Relaxed structures: Ge/GaAs0.25P0.625Sb0.125 on Ge(110)

Each layer is strained to the substrate's lattice, and an alloy is one quasirandom cell.

A superlattice of the two layers (As8Ga32Ge64P20Sb4), relaxed in r2SCAN:
128
Lattice="7.9903 0 0 0 11.3 0 0 0 31.6386" pbc="T T T"
Ge 2.009 4.264 0.924
Ge 5.98 4.265 0.946
Ge 2.006 9.901 0.929
Ge 5.983 9.904 0.923
Ge 0 0.013 1.009
Ge 3.993 0.05 0.991
Ge 3.996 5.703 0.963
Ge 7.989 5.678 0.972
Ge 7.989 7.149 2.946
Ge 3.994 1.503 2.964
Ge 7.989 1.499 2.961
Ge 1.997 2.921 2.968
Ge 5.991 2.92 2.979
Ge 3.994 7.154 2.951
Ge 1.998 8.569 2.974
Ge 5.99 8.57 2.971
Ge 3.992 0.081 4.953
Ge 7.989 0.087 4.962
Ge 1.994 4.319 4.975
Ge 5.993 4.319 4.977
Ge 3.994 5.731 4.952
Ge 7.988 5.736 4.951
Ge 1.994 9.97 4.977
Ge 5.993 9.97 4.977
Ge 3.992 1.492 6.95
Ge 7.989 1.493 6.964
Ge 1.996 2.909 6.976
Ge 5.99 2.905 6.968
Ge 3.992 7.149 6.957
Ge 7.989 7.151 6.953
Ge 1.995 8.563 6.976
Ge 5.991 8.563 6.98
Ge 3.992 0.081 8.947
Ge 7.987 5.737 8.948
Ge 7.989 0.082 8.964
Ge 1.995 4.327 8.974
Ge 5.991 4.329 8.951
Ge 3.994 5.739 8.961
Ge 1.995 9.964 8.985
Ge 5.99 9.967 8.99
Ge 3.997 1.512 10.922
Ge 7.985 1.51 10.95
Ge 5.99 2.927 10.945
Ge 1.996 2.919 10.979
Ge 3.997 7.13 10.979
Ge 7.984 7.128 10.96
Ge 1.994 8.536 10.983
Ge 5.992 8.55 10.999
Ge 0.006 0.093 12.935
Ge 3.986 0.095 12.895
Ge 1.999 9.993 12.949
Ge 1.998 4.319 13.002
Ge 5.989 4.312 12.962
Ge 3.994 5.743 13.005
Ge 7.988 5.735 12.974
Ge 5.989 9.988 12.992
Ge 3.976 1.38 14.948
Ge 5.988 2.758 14.853
Ge 1.994 8.578 14.948
Ge 0.014 1.39 14.995
Ge 1.999 2.841 14.97
Ge 3.973 7.149 15.019
Ge 0.023 7.157 14.963
Ge 5.997 8.536 14.986
Ga 3.997 11.122 16.824
Ga 0.093 5.765 16.924
Ga -0.001 11.198 16.939
As 1.985 4.247 16.999
Sb 6.003 4.253 16.974
Ga 3.902 5.766 17.015
P 1.992 9.811 16.978
P 5.998 9.807 16.986
As 0.025 1.289 18.982
Sb 3.989 1.299 18.956
Ga 1.917 2.84 19.007
As 0.013 7.032 19.005
P 3.979 7.035 19.009
Ga 2.043 8.43 18.967
Ga 5.944 8.41 18.955
Ga 6.095 2.766 19.08
P 1.997 4.214 20.934
P 5.994 4.204 20.939
Ga 3.992 5.592 20.928
P 2 9.771 20.922
P 5.99 9.767 20.922
Ga 0.013 11.096 20.914
Ga 0.002 5.558 20.989
Ga 3.983 11.074 21.021
Ga 5.936 2.646 22.737
As 0.012 1.298 22.829
P 3.979 1.28 22.828
Ga 2.048 2.725 22.801
P 0.016 7.045 22.834
P 3.982 7.038 22.841
Ga 1.99 8.38 22.827
Ga 6.003 8.362 22.838
Ga 3.997 11.112 24.692
As 2 4.22 24.768
Sb 5.995 4.201 24.802
Ga 0.083 5.714 24.754
Ga 3.917 5.737 24.818
P 2 9.773 24.769
P 5.992 9.772 24.763
Ga 0 11.138 24.802
Ga 5.941 8.43 26.744
As 0.032 1.284 26.806
Sb 3.984 1.293 26.822
Ga 1.92 2.854 26.795
As 0.016 7.051 26.802
P 3.978 7.052 26.789
Ga 2.049 8.455 26.774
Ga 6.096 2.761 26.931
P 1.995 4.216 28.715
Ga 3.994 5.576 28.693
P 5.993 9.752 28.721
Ga 0.011 11.088 28.747
P 5.997 4.215 28.766
Ga 0.002 5.555 28.781
P 2 9.75 28.754
Ga 3.989 11.059 28.894
As 7.989 1.375 30.615
Ga 2.052 2.78 30.62
P 3.998 7.003 30.618
Ga 5.998 8.367 30.645
P 3.996 1.35 30.66
Ga 5.936 2.779 30.658
P 7.989 7.005 30.661
Ga 1.994 8.355 30.661
